Relaxed structures from a DFT study of a Ga vacancy near the interface of pseudomorphic Al0.5Ga0.5N on GaN(0001)

They can include metastable forms and reference structures, such as a clean host or a free molecule. Learned potentials proposed many of the starting structures, and made any amorphous part.

A periodic cell (Al40Ga119N160, charge +3), relaxed in HSE06:
319
Lattice="12.7344 0 0 0 11.0283 0 0 0 25.6158" pbc="T T T"
N 0.011 1.824 0.726
N 3.187 1.824 0.685
N 6.373 1.826 0.735
N 9.556 1.824 0.685
N 1.595 4.584 0.681
N 4.782 4.588 0.721
N 7.963 4.581 0.69
N 11.152 4.584 0.726
N 0.007 7.337 0.679
N 3.19 7.34 0.691
N 6.367 7.338 0.677
N 9.561 7.343 0.734
N 1.609 10.091 0.705
N 4.771 10.09 0.663
N 7.967 10.1 0.734
N 11.15 10.095 0.684
Ga 4.774 0.899 1.349
Ga 1.594 6.419 1.348
Ga 0.004 9.177 1.348
Ga 6.365 9.176 1.346
Ga 1.604 0.905 1.361
Ga 7.971 0.912 1.37
Ga 11.143 0.905 1.353
Ga 0.009 3.665 1.365
Ga 3.185 3.661 1.352
Ga 6.378 3.668 1.366
Ga 9.552 3.661 1.353
Ga 4.784 6.426 1.359
Ga 7.959 6.418 1.352
Ga 11.153 6.422 1.367
Ga 3.195 9.176 1.359
Ga 9.563 9.183 1.37
N 1.596 0.908 3.305
N 4.774 0.906 3.299
N 7.961 0.913 3.313
N 11.143 0.91 3.301
N 0.005 3.668 3.308
N 3.183 3.666 3.3
N 6.367 3.67 3.309
N 9.55 3.668 3.301
N 1.594 6.426 3.295
N 4.775 6.428 3.303
N 7.956 6.426 3.301
N 11.148 6.427 3.309
N 0.003 9.182 3.296
N 3.187 9.18 3.301
N 6.364 9.182 3.296
N 9.554 9.185 3.312
Ga 0.002 1.828 3.943
Ga 3.185 1.829 3.946
Ga 6.365 1.83 3.944
Ga 9.553 1.832 3.947
Ga 1.594 4.589 3.945
Ga 4.775 4.589 3.944
Ga 7.96 4.589 3.945
Ga 11.143 4.586 3.943
Ga 0.004 7.346 3.946
Ga 3.184 7.345 3.947
Ga 6.367 7.347 3.946
Ga 9.55 7.344 3.943
Ga 1.594 10.099 3.945
Ga 4.776 10.101 3.948
Ga 7.957 10.101 3.944
Ga 11.146 10.102 3.947
N -0.001 1.833 5.897
N 3.181 1.833 5.901
N 6.36 1.834 5.899
N 9.547 1.835 5.899
N 1.589 4.595 5.898
N 4.771 4.595 5.898
N 7.954 4.592 5.897
N 11.139 4.591 5.896
N 9.546 7.348 5.896
N -0.001 7.35 5.9
N 3.18 7.351 5.901
N 6.361 7.351 5.901
N 1.591 10.105 5.9
N 4.77 10.105 5.902
N 7.952 10.105 5.899
N 11.141 10.105 5.9
Ga 1.588 0.914 6.534
Ga 4.771 0.915 6.537
Ga 7.954 0.917 6.53
Ga 11.138 0.917 6.528
Ga 3.18 3.674 6.528
Ga 6.362 3.674 6.53
Ga 9.546 3.674 6.53
Ga 12.73 3.673 6.527
Ga 1.59 6.431 6.535
Ga 4.769 6.431 6.536
Ga 7.954 6.43 6.529
Ga 11.137 6.43 6.527
Ga 3.18 9.187 6.539
Ga 6.361 9.188 6.536
Ga 9.545 9.187 6.528
Ga 12.732 9.189 6.534
N 1.584 0.917 8.5
N 4.768 0.916 8.501
N 7.949 0.922 8.491
N 11.133 0.922 8.486
N 3.176 3.677 8.487
N 6.358 3.679 8.491
N 9.54 3.679 8.488
N 12.725 3.678 8.487
N 1.587 6.436 8.497
N 4.763 6.437 8.501
N 7.949 6.435 8.488
N 11.132 6.435 8.487
N 3.175 9.192 8.508
N 6.354 9.194 8.5
N 9.54 9.191 8.489
N 12.73 9.195 8.496
Ga 3.177 1.844 9.114
Ga 6.36 1.843 9.117
Ga 9.542 1.843 9.112
Ga 12.721 1.841 9.111
Ga 1.584 4.594 9.111
Ga 4.766 4.595 9.116
Ga 7.95 4.598 9.116
Ga 11.131 4.596 9.113
Ga 3.173 7.356 9.131
Ga 6.361 7.354 9.115
Ga 9.539 7.353 9.115
Ga 12.723 7.353 9.108
Ga 1.584 10.11 9.13
Ga 4.765 10.11 9.132
Ga 7.95 10.113 9.115
Ga 11.131 10.114 9.107
N 6.354 1.849 11.086
N 9.539 1.847 11.076
N 12.715 1.844 11.077
N 3.175 1.853 11.081
N 1.582 4.596 11.074
N 4.761 4.6 11.084
N 7.946 4.604 11.083
N 11.125 4.599 11.078
N 3.168 7.364 11.12
N 6.358 7.359 11.08
N 9.531 7.356 11.082
N 12.717 7.356 11.07
N 1.584 10.111 11.121
N 4.758 10.113 11.123
N 7.943 10.118 11.083
N 11.127 10.119 11.07
Ga 1.578 0.945 11.684
Ga 4.764 0.942 11.704
Ga 7.949 0.931 11.697
Ga 11.124 0.926 11.703
Ga 3.171 3.689 11.714
Ga 6.355 3.689 11.705
Ga 9.534 3.682 11.708
Ga 12.718 3.684 11.693
Ga 1.56 6.427 11.694
Ga 4.776 6.433 11.693
Ga 7.944 6.437 11.714
Ga 11.124 6.436 11.693
Ga 3.171 9.196 11.73
Ga 6.366 9.188 11.706
Ga 9.538 9.197 11.691
Ga 12.702 9.188 11.69
N 4.739 0.934 13.686
N 11.095 0.912 13.681
N 1.604 0.975 13.652
N 7.973 0.952 13.664
N 0.007 3.705 13.655
N 3.146 3.679 13.698
N 6.377 3.716 13.678
N 9.501 3.671 13.685
N 1.523 6.406 13.666
N 7.905 6.429 13.698
N 4.801 6.451 13.661
N 11.149 6.458 13.654
N 6.34 9.176 13.69
N 9.562 9.215 13.655
N 12.665 9.176 13.668
N 3.194 9.217 13.845
Ga 3.153 7.253 14.221
Al 12.704 7.351 14.25
Al 11.108 10.121 14.244
Ga 1.485 10.172 14.197
Al 4.832 10.164 14.211
Al 3.171 1.863 14.254
Ga 6.368 1.869 14.27
Al 9.536 1.854 14.251
Ga 12.704 1.864 14.262
Al 1.563 4.592 14.261
Ga 4.766 4.612 14.297
Al 7.946 4.608 14.26
Ga 11.124 4.608 14.265
Al 6.348 7.357 14.273
Ga 9.535 7.362 14.261
Ga 7.962 10.128 14.26
N 12.674 7.346 16.142
Al 3.155 9.199 16.085
N 11.091 10.102 16.148
N 3.142 1.836 16.165
N 9.506 1.835 16.156
N 0.014 1.86 16.231
N 6.379 1.889 16.246
N 1.542 4.579 16.152
N 7.909 4.592 16.165
N 11.155 4.621 16.232
N 6.29 7.349 16.203
N 3.166 7.368 16.217
N 9.553 7.38 16.228
N 1.579 10.149 16.212
N 4.757 10.122 16.152
N 7.975 10.148 16.232
N 4.776 4.68 16.302
Al 1.582 0.939 16.76
Ga 4.757 0.947 16.771
Al 7.954 0.948 16.779
Ga 11.117 0.922 16.779
Ga 3.145 3.698 16.799
Al 6.351 3.721 16.798
Ga 9.53 3.685 16.791
Al 12.722 3.69 16.784
Ga 7.937 6.436 16.784
Al 11.127 6.443 16.784
Al 4.706 6.514 16.832
Ga 6.366 9.204 16.771
Al 9.541 9.199 16.769
Ga 12.693 9.177 16.753
Ga 1.536 6.43 16.867
N 1.631 0.925 18.674
N 4.747 0.918 18.748
N 7.984 0.965 18.686
N 0.006 3.66 18.686
N 6.367 3.758 18.703
N 1.416 6.332 18.735
N 11.126 6.457 18.685
N 9.574 9.203 18.673
N 12.66 9.157 18.733
N 11.095 0.885 18.753
N 3.138 3.655 18.772
N 9.503 3.665 18.759
N 7.909 6.419 18.752
N 6.387 9.191 18.752
N 4.699 6.61 18.893
Al 3.174 1.84 19.335
Ga 6.406 1.913 19.327
Al 9.547 1.852 19.324
Ga 12.692 1.863 19.318
Al 1.55 4.612 19.291
Al 7.956 4.606 19.335
Ga 11.143 4.607 19.311
Al 12.729 7.297 19.289
Ga 9.553 7.355 19.321
Al 11.087 10.1 19.316
Ga 8.038 10.154 19.328
Ga 4.731 4.58 19.384
Al 6.465 7.406 19.375
Ga 1.27 10.262 19.399
Al 5.113 10.293 19.432
N 3.883 7.545 19.554
N 3.716 7.467 20.803
N 3.158 1.804 21.22
N 9.53 1.808 21.216
N 1.552 4.516 21.21
N 7.939 4.568 21.227
N 6.431 7.337 21.24
N 12.674 7.326 21.206
N 1.645 10.092 21.241
N 4.801 10.125 21.212
N 11.124 10.07 21.209
N 0.039 1.808 21.277
N 6.418 1.849 21.282
N 4.826 4.56 21.314
N 11.184 4.599 21.285
N 9.591 7.372 21.283
N 8.016 10.131 21.285
Al 3.249 9.252 21.778
Al 1.613 0.928 21.88
Al 7.988 0.921 21.876
Ga 11.129 0.89 21.872
Ga 4.787 0.96 21.899
Ga 3.176 3.649 21.891
Al 12.713 3.613 21.864
Al 6.413 3.652 21.887
Ga 9.553 3.653 21.871
Ga 1.275 6.223 21.924
Al 4.962 6.341 21.855
Ga 8.014 6.404 21.895
Al 11.107 6.415 21.865
Ga 6.428 9.176 21.909
Al 9.573 9.184 21.877
Ga 12.705 9.152 21.889
N 0.045 3.674 23.749
N 4.822 6.444 23.71
N 3.238 9.167 23.654
N 1.642 0.912 23.75
N 4.751 0.885 23.824
N 8.004 0.929 23.76
N 11.118 0.883 23.817
N 3.158 3.636 23.825
N 9.528 3.643 23.819
N 6.416 3.682 23.766
N 1.568 6.394 23.783
N 7.942 6.398 23.832
N 11.189 6.439 23.751
N 6.352 9.161 23.827
N 9.599 9.199 23.76
N 12.714 9.157 23.814
Ga 0.011 1.817 24.407
Al 3.189 1.815 24.421
Ga 6.391 1.828 24.42
Al 9.557 1.825 24.414
Al 1.597 4.549 24.422
Ga 4.793 4.576 24.404
Al 7.971 4.576 24.422
Ga 11.155 4.58 24.405
Ga 3.21 7.337 24.374
Al 6.383 7.338 24.413
Ga 9.569 7.347 24.417
Al 12.721 7.345 24.422
Ga 1.616 10.086 24.386
Al 4.785 10.088 24.394
Ga 7.987 10.11 24.418
Al 11.144 10.099 24.417

A periodic cell (Al40Ga119N160, charge +3), relaxed in HSE06:
319
Lattice="12.7344 0 0 0 11.0283 0 0 0 25.6158" pbc="T T T"
N 3.173 1.856 0.688
N 6.359 1.859 0.733
N 9.539 1.851 0.685
N 12.727 1.853 0.731
N 1.579 4.61 0.681
N 4.765 4.623 0.707
N 7.946 4.609 0.684
N 11.134 4.609 0.727
N 3.173 7.367 0.691
N 6.345 7.363 0.663
N 9.54 7.367 0.733
N 12.723 7.362 0.682
N 1.588 10.123 0.72
N 4.76 10.123 0.676
N 7.95 10.126 0.734
N 11.131 10.121 0.688
Ga 1.578 6.445 1.349
Ga 7.938 6.444 1.348
Ga 6.35 9.2 1.346
Ga 1.588 0.936 1.364
Ga 4.761 0.931 1.354
Ga 7.955 0.939 1.369
Ga 11.126 0.93 1.353
Ga 3.172 3.691 1.35
Ga 6.36 3.699 1.363
Ga 9.534 3.686 1.353
Ga 12.726 3.691 1.367
Ga 11.135 6.446 1.368
Ga 4.766 6.454 1.359
Ga 3.179 9.206 1.359
Ga 9.546 9.208 1.37
Ga 12.72 9.202 1.351
N 1.587 0.927 3.308
N 4.765 0.925 3.302
N 7.95 0.929 3.312
N 11.132 0.926 3.302
N 3.175 3.686 3.298
N 6.356 3.689 3.307
N 9.538 3.684 3.302
N 12.729 3.686 3.309
N 1.584 6.441 3.296
N 4.765 6.444 3.302
N 7.944 6.442 3.298
N 11.135 6.442 3.31
N 3.178 9.196 3.302
N 6.355 9.195 3.296
N 9.543 9.199 3.312
N 12.726 9.197 3.299
Ga 3.176 1.847 3.946
Ga 6.357 1.847 3.945
Ga 9.543 1.846 3.948
Ga 12.725 1.844 3.943
Ga 1.585 4.604 3.947
Ga 4.765 4.605 3.947
Ga 7.949 4.605 3.947
Ga 11.133 4.601 3.944
Ga 3.174 7.359 3.947
Ga 6.357 7.361 3.948
Ga 9.539 7.359 3.944
Ga 12.728 7.36 3.946
Ga 1.584 10.115 3.943
Ga 4.768 10.115 3.947
Ga 7.947 10.116 3.944
Ga 11.135 10.117 3.946
N 3.177 1.842 5.899
N 6.359 1.842 5.899
N 9.544 1.839 5.899
N 12.728 1.839 5.896
N 1.587 4.598 5.902
N 4.767 4.599 5.902
N 7.95 4.598 5.902
N 11.135 4.596 5.896
N 3.178 7.353 5.901
N 6.357 7.353 5.902
N 9.541 7.352 5.899
N 12.73 7.353 5.898
N 1.587 10.109 5.897
N 4.768 10.109 5.901
N 7.949 10.109 5.899
N 11.136 10.11 5.897
Ga 1.585 0.919 6.529
Ga 4.768 0.92 6.529
Ga 7.951 0.92 6.53
Ga 11.136 0.92 6.53
Ga 3.178 3.678 6.536
Ga 6.358 3.678 6.536
Ga 9.544 3.677 6.529
Ga 12.727 3.676 6.528
Ga 1.586 6.435 6.535
Ga 4.768 6.435 6.54
Ga 7.95 6.436 6.535
Ga 11.135 6.433 6.528
Ga 3.176 9.19 6.536
Ga 6.36 9.19 6.536
Ga 9.544 9.191 6.529
Ga 12.728 9.192 6.529
N 1.587 0.913 8.489
N 4.769 0.912 8.489
N 7.953 0.914 8.491
N 11.138 0.914 8.488
N 3.182 3.671 8.499
N 6.357 3.672 8.502
N 9.545 3.671 8.487
N 12.728 3.669 8.488
N 1.59 6.43 8.498
N 4.769 6.428 8.508
N 7.949 6.431 8.499
N 11.137 6.428 8.488
N 3.178 9.181 8.501
N 6.362 9.181 8.5
N 9.546 9.186 8.49
N 12.729 9.186 8.486
Ga 3.178 1.828 9.114
Ga 6.36 1.828 9.115
Ga 9.549 1.833 9.112
Ga 12.728 1.83 9.116
Ga 1.583 4.588 9.111
Ga 4.768 4.591 9.131
Ga 7.958 4.589 9.112
Ga 11.137 4.589 9.113
Ga 3.179 7.344 9.131
Ga 6.36 7.346 9.131
Ga 9.547 7.348 9.113
Ga 12.727 7.35 9.111
Ga 1.583 10.103 9.115
Ga 4.771 10.105 9.115
Ga 7.956 10.104 9.116
Ga 11.14 10.105 9.114
N 3.18 1.819 11.081
N 6.36 1.82 11.084
N 9.552 1.829 11.076
N 12.73 1.822 11.083
N 1.585 4.581 11.073
N 4.768 4.589 11.123
N 7.962 4.584 11.076
N 11.138 4.583 11.079
N 3.183 7.335 11.12
N 6.356 7.34 11.121
N 9.547 7.342 11.079
N 12.729 7.346 11.073
N 1.584 10.095 11.082
N 4.774 10.102 11.081
N 7.957 10.097 11.084
N 11.145 10.099 11.079
Ga 1.585 0.901 11.704
Ga 4.769 0.905 11.713
Ga 7.964 0.91 11.693
Ga 11.139 0.905 11.709
Ga 3.16 3.651 11.695
Ga 6.38 3.656 11.684
Ga 9.552 3.662 11.705
Ga 12.726 3.659 11.696
Ga 1.568 6.412 11.695
Ga 4.771 6.423 11.73
Ga 7.968 6.416 11.699
Ga 11.142 6.421 11.693
Ga 3.179 9.193 11.693
Ga 6.364 9.195 11.705
Ga 9.555 9.181 11.696
Ga 12.73 9.178 11.714
N 1.614 0.905 13.675
N 4.744 0.879 13.7
N 7.997 0.926 13.659
N 11.113 0.885 13.686
N 3.131 3.619 13.674
N 9.522 3.645 13.682
N 0.023 3.67 13.658
N 6.413 3.661 13.652
N 1.533 6.388 13.667
N 7.945 6.399 13.678
N 11.171 6.431 13.655
N 3.21 9.207 13.661
N 6.341 9.182 13.69
N 9.588 9.194 13.661
N 12.712 9.157 13.695
N 4.799 6.431 13.846
Ga 4.77 4.474 14.199
Al 7.969 4.577 14.246
Ga 3.079 7.379 14.222
Al 6.438 7.381 14.208
Al 3.168 1.799 14.257
Ga 6.379 1.806 14.261
Al 9.559 1.827 14.25
Ga 12.732 1.819 14.272
Al 1.572 4.571 14.254
Ga 11.146 4.579 14.265
Ga 9.571 7.342 14.262
Al 12.717 7.333 14.262
Ga 1.591 10.091 14.296
Al 4.768 10.091 14.272
Ga 7.982 10.11 14.259
Al 11.149 10.096 14.257
N 1.555 4.544 16.146
Al 4.765 6.408 16.085
N 6.36 7.341 16.147
N 0.039 1.818 16.24
N 3.147 1.787 16.164
N 6.395 1.839 16.235
N 9.526 1.812 16.155
N 4.795 4.566 16.216
N 7.923 4.567 16.156
N 11.174 4.593 16.233
N 3.186 7.333 16.218
N 12.699 7.315 16.152
N 9.579 7.356 16.231
N 4.732 10.053 16.204
N 7.998 10.121 16.232
N 11.123 10.074 16.162
N 1.663 10.065 16.298
Al 1.598 0.877 16.797
Ga 4.763 0.903 16.778
Al 7.977 0.921 16.771
Ga 11.137 0.895 16.791
Al 0.003 3.648 16.79
Ga 3.145 3.644 16.759
Al 6.375 3.667 16.758
Ga 9.55 3.66 16.787
Ga 7.964 6.414 16.764
Al 11.154 6.417 16.785
Al 3.215 9.095 16.831
Ga 12.728 9.148 16.799
Ga 6.379 9.192 16.77
Al 9.569 9.182 16.777
Ga 1.561 6.386 16.87
N 1.629 0.863 18.702
N 8.006 0.965 18.676
N 0.013 3.63 18.691
N 3.111 3.608 18.739
N 6.389 3.712 18.672
N 1.424 6.318 18.738
N 7.908 6.422 18.738
N 11.14 6.439 18.685
N 9.589 9.207 18.684
N 4.742 0.91 18.756
N 11.099 0.88 18.759
N 9.502 3.667 18.755
N 12.702 9.145 18.771
N 6.379 9.231 18.751
N 3.306 9.046 18.892
Al 3.139 1.777 19.331
Ga 6.406 1.822 19.323
Ga 12.726 1.806 19.323
Al 9.562 1.854 19.324
Al 1.536 4.603 19.293
Al 7.959 4.604 19.329
Ga 11.155 4.59 19.311
Al 0.004 7.301 19.292
Ga 9.6 7.364 19.32
Al 11.143 10.097 19.328
Ga 8.042 10.179 19.33
Ga 4.739 4.235 19.401
Al 6.672 7.569 19.428
Ga 1.546 10.069 19.385
Al 4.871 10.18 19.373
N 3.711 7.872 19.553
N 3.555 7.766 20.8
N 3.141 1.844 21.222
N 9.514 1.836 21.216
N 1.529 4.546 21.21
N 7.921 4.604 21.214
N 4.786 4.654 21.24
N 6.382 7.38 21.211
N 12.652 7.354 21.212
N 11.101 10.093 21.221
N 4.793 10.192 21.238
N 0.01 1.848 21.286
N 6.405 1.907 21.276
N 11.163 4.628 21.285
N 9.559 7.396 21.28
N 1.587 10.169 21.314
N 7.999 10.162 21.285
Al 4.856 6.466 21.778
Ga 11.115 0.913 21.873
Al 1.57 0.963 21.885
Ga 4.782 1 21.894
Al 7.972 0.958 21.877
Al 12.686 3.64 21.865
Ga 3.131 3.679 21.893
Al 6.401 3.709 21.88
Ga 9.538 3.678 21.868
Ga 1.247 6.256 21.927
Ga 7.983 6.429 21.898
Al 11.087 6.445 21.866
Al 9.555 9.216 21.878
Ga 12.698 9.202 21.892
Ga 6.381 9.262 21.909
Al 3.197 9.406 21.855
N 4.779 6.496 23.653
N 3.217 9.229 23.709
N 4.736 0.931 23.827
N 11.097 0.915 23.822
N 1.622 0.962 23.765
N 7.981 0.965 23.759
N 0.023 3.712 23.751
N 3.142 3.68 23.817
N 6.385 3.73 23.75
N 9.503 3.676 23.816
N 1.545 6.43 23.785
N 7.91 6.433 23.824
N 11.163 6.47 23.752
N 6.33 9.197 23.826
N 9.575 9.228 23.762
N 12.69 9.188 23.828
Al 3.171 1.853 24.424
Ga 6.369 1.868 24.417
Al 9.538 1.856 24.415
Ga 12.724 1.853 24.412
Al 1.574 4.588 24.424
Ga 4.768 4.632 24.388
Al 7.948 4.611 24.418
Ga 11.133 4.613 24.406
Ga 3.181 7.386 24.374
Al 6.349 7.375 24.395
Ga 9.545 7.38 24.416
Al 12.697 7.381 24.424
Ga 1.582 10.135 24.402
Al 4.769 10.136 24.411
Ga 7.967 10.141 24.418
Al 11.124 10.128 24.419

A periodic cell (Al40Ga119N160, charge +2, net moment 1 μB), relaxed in HSE06:
319
Lattice="12.7344 0 0 0 11.0283 0 0 0 25.6158" pbc="T T T"
N 0.02 1.831 0.722
N 3.195 1.829 0.685
N 6.382 1.829 0.736
N 9.565 1.829 0.684
N 1.606 4.597 0.654
N 4.792 4.591 0.723
N 7.973 4.585 0.689
N 11.162 4.589 0.72
N 0.026 7.339 0.651
N 3.203 7.346 0.703
N 6.381 7.343 0.684
N 9.574 7.347 0.73
N 1.617 10.098 0.708
N 4.782 10.097 0.672
N 7.978 10.104 0.736
N 11.161 10.099 0.681
Ga 4.782 0.906 1.344
Ga 11.154 0.909 1.342
Ga 0.024 3.676 1.344
Ga 3.189 3.671 1.335
Ga 9.564 3.666 1.343
Ga 1.605 6.424 1.335
Ga 7.973 6.423 1.345
Ga 11.172 6.429 1.346
Ga 0.015 9.174 1.33
Ga 6.375 9.18 1.343
Ga 1.611 0.91 1.352
Ga 7.98 0.917 1.364
Ga 6.386 3.673 1.359
Ga 4.795 6.429 1.353
Ga 3.204 9.182 1.354
Ga 9.575 9.186 1.36
N 1.602 0.912 3.302
N 4.78 0.911 3.299
N 7.968 0.916 3.311
N 11.15 0.913 3.297
N 0.013 3.673 3.297
N 3.188 3.671 3.292
N 6.375 3.673 3.308
N 9.558 3.671 3.298
N 1.6 6.429 3.29
N 4.783 6.431 3.303
N 7.965 6.429 3.299
N 11.157 6.431 3.299
N 0.009 9.182 3.288
N 3.193 9.184 3.303
N 6.371 9.185 3.298
N 9.561 9.188 3.309
Ga 0.008 1.834 3.932
Ga 3.19 1.834 3.937
Ga 6.371 1.833 3.939
Ga 9.56 1.835 3.94
Ga 1.6 4.593 3.936
Ga 4.78 4.591 3.935
Ga 7.967 4.591 3.939
Ga 11.151 4.591 3.93
Ga 0.011 7.349 3.937
Ga 3.19 7.347 3.938
Ga 6.375 7.349 3.941
Ga 9.56 7.346 3.933
Ga 1.598 10.102 3.936
Ga 4.782 10.104 3.943
Ga 7.964 10.104 3.938
Ga 11.154 10.104 3.937
N 0.002 1.836 5.892
N 3.184 1.836 5.897
N 6.364 1.836 5.898
N 9.55 1.837 5.895
N 1.592 4.596 5.894
N 4.774 4.596 5.894
N 7.958 4.594 5.895
N 11.142 4.593 5.889
N 9.55 7.35 5.891
N 0.002 7.352 5.896
N 3.183 7.352 5.897
N 6.365 7.352 5.899
N 1.593 10.106 5.896
N 4.773 10.107 5.901
N 7.956 10.107 5.897
N 11.145 10.107 5.895
Ga 1.591 0.916 6.528
Ga 4.774 0.916 6.532
Ga 7.957 0.918 6.526
Ga 11.142 0.918 6.522
Ga 3.183 3.675 6.524
Ga 6.365 3.675 6.525
Ga 9.55 3.676 6.524
Ga 12.733 3.675 6.521
Ga 1.593 6.433 6.529
Ga 4.772 6.432 6.53
Ga 7.958 6.431 6.524
Ga 11.141 6.431 6.522
Ga 0.001 9.19 6.528
Ga 3.182 9.189 6.533
Ga 6.364 9.19 6.532
Ga 9.549 9.188 6.523
N 1.584 0.917 8.496
N 4.767 0.916 8.498
N 7.949 0.921 8.489
N 11.132 0.922 8.482
N 3.176 3.677 8.484
N 6.357 3.678 8.489
N 9.54 3.679 8.484
N 12.725 3.678 8.484
N 1.587 6.436 8.493
N 4.763 6.436 8.498
N 7.948 6.434 8.485
N 11.131 6.434 8.484
N 3.175 9.191 8.503
N 6.354 9.194 8.497
N 9.54 9.191 8.486
N 12.729 9.194 8.493
Ga 3.176 1.843 9.112
Ga 6.359 1.842 9.117
Ga 9.541 1.842 9.111
Ga 12.72 1.84 9.109
Ga 1.584 4.593 9.109
Ga 4.765 4.594 9.115
Ga 7.949 4.598 9.116
Ga 11.13 4.596 9.111
Ga 3.173 7.356 9.129
Ga 6.36 7.353 9.114
Ga 9.538 7.352 9.113
Ga 12.722 7.352 9.106
Ga 1.584 10.109 9.127
Ga 4.765 10.11 9.13
Ga 7.949 10.113 9.114
Ga 11.13 10.114 9.105
N 6.35 1.847 11.085
N 9.534 1.845 11.074
N 12.712 1.841 11.074
N 3.172 1.85 11.078
N 1.579 4.594 11.072
N 4.757 4.598 11.082
N 7.941 4.602 11.082
N 11.12 4.597 11.075
N 3.164 7.362 11.116
N 6.354 7.356 11.078
N 9.526 7.354 11.08
N 12.713 7.354 11.068
N 1.58 10.109 11.116
N 4.754 10.11 11.119
N 7.938 10.116 11.082
N 11.123 10.117 11.068
Ga 1.575 0.943 11.685
Ga 4.76 0.938 11.707
Ga 7.945 0.928 11.7
Ga 11.12 0.924 11.704
Ga 3.168 3.686 11.717
Ga 6.35 3.687 11.71
Ga 9.529 3.68 11.711
Ga 12.713 3.682 11.693
Ga 1.557 6.426 11.696
Ga 4.771 6.431 11.696
Ga 7.938 6.435 11.719
Ga 11.118 6.434 11.694
Ga 3.167 9.193 11.734
Ga 6.361 9.184 11.71
Ga 9.533 9.194 11.693
Ga 12.698 9.186 11.69
N 1.597 0.97 13.649
N 4.732 0.928 13.685
N 7.965 0.948 13.665
N 11.087 0.908 13.679
N -0.001 3.701 13.652
N 3.14 3.674 13.697
N 6.369 3.712 13.681
N 9.492 3.668 13.686
N 1.517 6.403 13.666
N 4.792 6.448 13.66
N 7.894 6.426 13.7
N 11.139 6.455 13.652
N 6.331 9.17 13.692
N 9.554 9.212 13.655
N 12.658 9.174 13.665
N 3.187 9.212 13.832
Ga 3.147 7.251 14.232
Al 11.1 10.118 14.248
Ga 1.482 10.167 14.201
Al 4.823 10.156 14.218
Al 3.165 1.857 14.26
Ga 6.359 1.865 14.28
Al 9.528 1.85 14.257
Ga 12.698 1.86 14.266
Al 1.557 4.586 14.263
Ga 4.758 4.611 14.311
Al 7.936 4.605 14.27
Ga 11.116 4.605 14.27
Al 12.695 7.348 14.252
Al 6.335 7.351 14.288
Ga 9.525 7.358 14.27
Ga 7.953 10.124 14.268
N 1.534 4.569 16.148
N 12.661 7.343 16.139
Al 3.145 9.193 16.109
N 11.08 10.098 16.148
N 3.134 1.826 16.166
N 9.496 1.831 16.159
N 0.005 1.853 16.229
N 7.895 4.588 16.172
N 11.145 4.617 16.232
N 6.269 7.34 16.214
N 3.153 7.363 16.223
N 9.538 7.375 16.232
N 1.57 10.144 16.208
N 4.747 10.113 16.152
N 7.965 10.143 16.234
N 6.366 1.883 16.252
N 4.764 4.679 16.308
Al 1.573 0.933 16.769
Ga 4.746 0.934 16.789
Al 7.944 0.944 16.791
Ga 11.108 0.919 16.788
Ga 3.138 3.69 16.808
Al 6.337 3.717 16.816
Ga 9.518 3.682 16.801
Al 12.714 3.684 16.79
Ga 7.918 6.434 16.806
Al 11.114 6.44 16.793
Ga 6.357 9.194 16.788
Al 9.531 9.195 16.78
Ga 12.684 9.173 16.761
Ga 1.52 6.42 16.87
Al 4.683 6.51 16.886
N 1.623 0.913 18.678
N 7.974 0.961 18.693
N 12.728 3.649 18.683
N 6.347 3.749 18.715
N 1.381 6.307 18.725
N 11.109 6.457 18.686
N 9.565 9.202 18.679
N 12.656 9.158 18.729
N 4.732 0.877 18.759
N 11.086 0.884 18.755
N 3.13 3.635 18.768
N 9.491 3.664 18.762
N 7.882 6.42 18.767
N 6.38 9.182 18.755
N 4.662 6.611 18.942
Al 3.169 1.826 19.343
Ga 6.385 1.896 19.34
Al 9.537 1.85 19.331
Ga 12.688 1.858 19.332
Al 1.544 4.592 19.296
Al 7.938 4.604 19.345
Ga 11.137 4.606 19.317
Ga 9.534 7.35 19.336
Al 12.716 7.296 19.297
Ga 8.019 10.145 19.338
Al 11.082 10.098 19.323
Ga 4.704 4.605 19.397
Al 6.402 7.392 19.395
Ga 1.275 10.248 19.417
Al 5.057 10.224 19.445
N 3.803 7.573 19.623
N 3.47 7.362 20.995
N 3.165 1.8 21.224
N 9.532 1.81 21.221
N 1.576 4.536 21.2
N 7.941 4.569 21.233
N 12.722 7.327 21.198
N 4.793 10.104 21.235
N 11.13 10.077 21.212
N 0.049 1.827 21.285
N 6.415 1.847 21.291
N 4.83 4.575 21.326
N 11.19 4.601 21.28
N 6.412 7.335 21.259
N 9.61 7.367 21.293
N 1.658 10.094 21.254
N 8.016 10.128 21.292
Ga 1.601 6.389 21.724
Al 3.252 9.181 21.799
Al 1.62 0.926 21.882
Ga 4.784 0.942 21.9
Al 7.988 0.92 21.878
Ga 11.141 0.902 21.872
Al 0.015 3.664 21.858
Ga 3.18 3.655 21.879
Al 6.406 3.662 21.887
Ga 9.562 3.662 21.869
Al 4.901 6.382 21.868
Ga 8.011 6.41 21.894
Al 11.172 6.419 21.858
Ga 12.718 9.144 21.878
Ga 6.422 9.169 21.915
Al 9.581 9.182 21.877
N 0.057 3.685 23.746
N 1.614 6.417 23.712
N 4.838 6.446 23.738
N 11.207 6.444 23.747
N 3.246 9.18 23.685
N 1.65 0.919 23.754
N 4.759 0.889 23.83
N 8.012 0.932 23.763
N 11.128 0.889 23.819
N 3.17 3.64 23.82
N 9.539 3.647 23.82
N 6.426 3.684 23.77
N 7.956 6.403 23.837
N 6.361 9.165 23.838
N 9.609 9.203 23.762
N 12.725 9.164 23.809
Ga 0.023 1.833 24.396
Al 3.195 1.826 24.415
Ga 6.396 1.832 24.414
Al 9.567 1.83 24.409
Al 1.612 4.592 24.371
Ga 4.801 4.583 24.397
Al 7.981 4.581 24.416
Ga 11.17 4.589 24.392
Al 0.034 7.334 24.369
Ga 3.216 7.339 24.377
Al 6.394 7.338 24.413
Ga 9.59 7.347 24.404
Ga 1.626 10.091 24.382
Al 4.789 10.092 24.398
Ga 7.995 10.111 24.414
Al 11.159 10.101 24.408
